Relaxed structures from a DFT study of interstitial O next to interstitial O in Ge (Fd-3m); at the measured lattice

They can include metastable forms, forms that only their symmetry keeps from distorting, and reference structures, such as a clean host or a free molecule. Many lattices were held, and may come from another functional. Learned potentials proposed many of the starting structures, and made any amorphous part.

A supercell with the defect (64 Ge and 2 O atoms), relaxed in r2SCAN:
66
Lattice="-11.3141 0.0001 0 -0.0001 11.3155 0 0 0 -11.3156" pbc="T T T"
Ge -10.636 0.724 -10.578
Ge -7.796 3.545 -10.632
Ge -2.055 3.635 -10.582
Ge -10.574 6.383 -10.645
Ge -4.977 6.364 -10.594
Ge -2.129 9.207 -10.604
Ge -4.637 0.831 -10.498
Ge -7.912 9.177 -10.424
Ge -6.408 2.024 -9.288
Ge -0.704 2.157 -9.16
Ge -9.187 4.969 -9.206
Ge -3.556 4.956 -9.177
Ge -6.353 7.798 -9.16
Ge -0.707 7.76 -9.23
Ge -9.302 10.617 -9.089
Ge -3.417 10.619 -9.08
Ge -4.979 3.431 -7.869
Ge -7.797 0.69 -7.756
Ge -10.578 3.553 -7.765
Ge -7.789 6.374 -7.78
Ge -2.109 6.363 -7.789
Ge -4.926 9.21 -7.76
Ge -2.057 0.73 -7.684
Ge -10.683 9.162 -7.737
Ge -6.384 4.846 -6.481
Ge -3.561 2.115 -6.352
Ge -0.7 4.953 -6.362
Ge -9.21 7.786 -6.36
Ge -3.504 7.78 -6.37
Ge -6.369 10.595 -6.353
Ge -9.18 2.128 -6.342
Ge -0.697 10.593 -6.302
Ge -4.891 6.183 -5.133
Ge -2.108 3.513 -4.962
Ge -10.57 0.674 -4.933
Ge -4.966 0.693 -4.931
Ge -7.771 3.546 -4.935
Ge -10.616 6.37 -4.935
Ge -7.753 9.149 -4.946
Ge -2.135 9.207 -4.913
Ge -6.32 7.534 -3.779
Ge -0.708 2.087 -3.556
Ge -3.504 4.934 -3.557
Ge -6.342 2.146 -3.519
Ge -9.2 4.958 -3.522
Ge -0.705 7.796 -3.515
Ge -9.153 10.593 -3.518
Ge -3.552 10.616 -3.507
Ge -4.899 8.914 -2.396
Ge -10.69 3.581 -2.151
Ge -7.754 6.378 -2.152
Ge -2.126 0.719 -2.102
Ge -7.929 0.893 -2.145
Ge -4.927 3.563 -2.11
Ge -2.161 6.405 -2.112
Ge -10.598 9.211 -2.102
O -6.578 9.419 -1.962
Ge -9.315 2.224 -0.692
Ge -3.417 2.256 -0.703
Ge -6.371 4.96 -0.719
Ge -0.706 5.027 -0.729
Ge -9.158 7.803 -0.71
Ge -3.579 7.801 -0.678
Ge -6.843 10.63 -0.691
Ge -0.71 10.623 -0.694
O -5.113 10.912 -0.406

A supercell with the defect (64 Ge and 2 O atoms), relaxed in HSE06:
66
Lattice="-11.3141 0.0001 0 -0.0001 11.3155 0 0 0 -11.3156" pbc="T T T"
Ge -10.637 0.72 -10.583
Ge -7.795 3.544 -10.626
Ge -2.058 3.63 -10.586
Ge -10.576 6.381 -10.638
Ge -4.975 6.364 -10.599
Ge -2.126 9.207 -10.603
Ge -4.639 0.83 -10.492
Ge -7.921 9.176 -10.426
Ge -6.402 2.031 -9.282
Ge -0.707 2.152 -9.168
Ge -9.188 4.966 -9.202
Ge -3.552 4.959 -9.182
Ge -6.357 7.795 -9.167
Ge -0.704 7.765 -9.225
Ge -9.303 10.621 -9.089
Ge -3.417 10.617 -9.078
Ge -4.973 3.439 -7.866
Ge -7.795 0.694 -7.759
Ge -10.587 3.549 -7.768
Ge -7.788 6.372 -7.779
Ge -2.112 6.366 -7.788
Ge -4.933 9.206 -7.764
Ge -2.056 0.73 -7.685
Ge -10.681 9.167 -7.732
Ge -6.383 4.848 -6.479
Ge -3.555 2.122 -6.354
Ge -0.703 4.953 -6.364
Ge -9.204 7.788 -6.361
Ge -3.51 7.781 -6.371
Ge -6.368 10.599 -6.357
Ge -9.185 2.128 -6.348
Ge -0.698 10.597 -6.298
Ge -4.893 6.184 -5.129
Ge -2.111 3.518 -4.955
Ge -10.571 0.679 -4.93
Ge -4.962 0.696 -4.938
Ge -7.774 3.542 -4.941
Ge -10.612 6.367 -4.942
Ge -7.751 9.152 -4.944
Ge -2.135 9.202 -4.916
Ge -6.318 7.539 -3.773
Ge -0.706 2.093 -3.551
Ge -3.51 4.936 -3.551
Ge -6.346 2.142 -3.526
Ge -9.196 4.958 -3.526
Ge -0.704 7.789 -3.523
Ge -9.154 10.595 -3.519
Ge -3.547 10.617 -3.514
Ge -4.892 8.918 -2.395
Ge -2.124 0.717 -2.104
Ge -7.928 0.89 -2.142
Ge -10.686 3.585 -2.148
Ge -4.934 3.557 -2.113
Ge -7.754 6.377 -2.149
Ge -2.158 6.403 -2.113
Ge -10.6 9.204 -2.108
O -6.557 9.417 -1.95
Ge -9.313 2.225 -0.69
Ge -3.421 2.252 -0.707
Ge -6.371 4.957 -0.718
Ge -0.706 5.027 -0.725
Ge -9.163 7.799 -0.71
Ge -3.573 7.801 -0.68
Ge -6.844 10.621 -0.694
Ge -0.708 10.618 -0.7
O -5.133 10.918 -0.38

A supercell with the defect (64 Ge and 2 O atoms), relaxed in PBEsol:
66
Lattice="-11.3141 0.0001 0 -0.0001 11.3155 0 0 0 -11.3156" pbc="T T T"
Ge -10.631 0.715 -10.582
Ge -7.798 3.542 -10.627
Ge -2.053 3.636 -10.581
Ge -10.567 6.382 -10.645
Ge -4.976 6.354 -10.592
Ge -2.125 9.206 -10.601
Ge -4.629 0.812 -10.513
Ge -7.91 9.179 -10.413
Ge -6.409 2.004 -9.305
Ge -0.704 2.149 -9.17
Ge -9.188 4.967 -9.201
Ge -3.553 4.954 -9.171
Ge -6.353 7.787 -9.16
Ge -0.703 7.756 -9.23
Ge -9.304 10.619 -9.079
Ge -3.411 10.614 -9.073
Ge -4.983 3.42 -7.88
Ge -7.797 0.696 -7.753
Ge -10.587 3.549 -7.769
Ge -7.794 6.375 -7.775
Ge -2.112 6.367 -7.783
Ge -4.931 9.205 -7.762
Ge -2.053 0.734 -7.68
Ge -10.69 9.16 -7.731
Ge -6.385 4.842 -6.488
Ge -3.558 2.125 -6.355
Ge -0.702 4.953 -6.363
Ge -9.208 7.793 -6.358
Ge -3.506 7.788 -6.364
Ge -6.368 10.597 -6.356
Ge -9.184 2.134 -6.344
Ge -0.699 10.596 -6.294
Ge -4.886 6.175 -5.137
Ge -2.11 3.519 -4.956
Ge -10.563 0.674 -4.928
Ge -4.956 0.692 -4.94
Ge -7.773 3.547 -4.936
Ge -10.611 6.365 -4.94
Ge -7.75 9.152 -4.941
Ge -2.135 9.204 -4.904
Ge -6.319 7.531 -3.779
Ge -0.706 2.087 -3.557
Ge -6.338 2.144 -3.532
Ge -3.504 4.938 -3.549
Ge -9.193 4.962 -3.52
Ge -0.701 7.787 -3.518
Ge -9.141 10.596 -3.511
Ge -3.548 10.621 -3.503
Ge -4.909 8.93 -2.389
Ge -10.697 3.59 -2.156
Ge -2.123 0.723 -2.099
Ge -7.928 0.91 -2.143
Ge -4.934 3.561 -2.115
Ge -7.753 6.384 -2.145
Ge -2.173 6.418 -2.107
Ge -10.598 9.207 -2.107
O -6.61 9.425 -1.985
Ge -9.325 2.235 -0.69
Ge -3.418 2.263 -0.708
Ge -6.373 4.956 -0.717
Ge -0.71 5.036 -0.73
Ge -9.154 7.811 -0.707
Ge -3.592 7.812 -0.668
Ge -6.843 10.636 -0.686
Ge -0.707 10.618 -0.699
O -5.09 10.876 -0.427

A supercell with the defect (64 Ge and 2 O atoms), relaxed in RPBE:
66
Lattice="-11.3141 0.0001 0 -0.0001 11.3155 0 0 0 -11.3156" pbc="T T T"
Ge -10.631 0.713 -10.582
Ge -7.801 3.543 -10.628
Ge -2.047 3.645 -10.577
Ge -10.558 6.383 -10.649
Ge -4.975 6.352 -10.593
Ge -2.127 9.206 -10.602
Ge -4.615 0.819 -10.507
Ge -7.904 9.184 -10.404
Ge -6.42 1.99 -9.317
Ge -0.704 2.148 -9.17
Ge -9.186 4.968 -9.198
Ge -3.558 4.952 -9.166
Ge -0.706 7.749 -9.239
Ge -6.349 7.785 -9.159
Ge -9.31 10.618 -9.071
Ge -3.403 10.615 -9.062
Ge -4.992 3.408 -7.891
Ge -10.587 3.55 -7.77
Ge -7.792 6.377 -7.772
Ge -2.114 6.368 -7.783
Ge -4.931 9.207 -7.762
Ge -7.8 0.695 -7.749
Ge -2.047 0.74 -7.671
Ge -10.7 9.154 -7.733
Ge -6.386 4.835 -6.495
Ge -3.564 2.127 -6.356
Ge -0.705 4.952 -6.364
Ge -9.213 7.792 -6.36
Ge -3.503 7.793 -6.363
Ge -6.37 10.596 -6.355
Ge -9.184 2.138 -6.342
Ge -0.697 10.594 -6.287
Ge -4.874 6.164 -5.15
Ge -2.111 3.517 -4.956
Ge -10.553 0.67 -4.927
Ge -4.955 0.689 -4.94
Ge -7.771 3.549 -4.934
Ge -10.611 6.363 -4.94
Ge -7.753 9.148 -4.943
Ge -2.136 9.207 -4.897
Ge -6.323 7.512 -3.798
Ge -0.708 2.078 -3.564
Ge -6.334 2.144 -3.533
Ge -3.499 4.941 -3.545
Ge -9.196 4.959 -3.518
Ge -0.7 7.786 -3.517
Ge -9.132 10.598 -3.505
Ge -3.554 10.619 -3.496
Ge -4.922 8.917 -2.4
Ge -10.708 3.59 -2.163
Ge -2.125 0.723 -2.098
Ge -7.925 0.923 -2.137
Ge -4.934 3.565 -2.117
Ge -7.755 6.384 -2.145
Ge -2.176 6.427 -2.102
Ge -10.595 9.209 -2.109
O -6.631 9.424 -1.983
Ge -9.336 2.241 -0.689
Ge -3.412 2.275 -0.709
Ge -6.376 4.956 -0.718
Ge -0.709 5.043 -0.732
Ge -9.146 7.819 -0.707
Ge -3.601 7.819 -0.668
Ge -0.708 10.617 -0.7
Ge -6.832 10.651 -0.674
O -5.062 10.871 -0.436
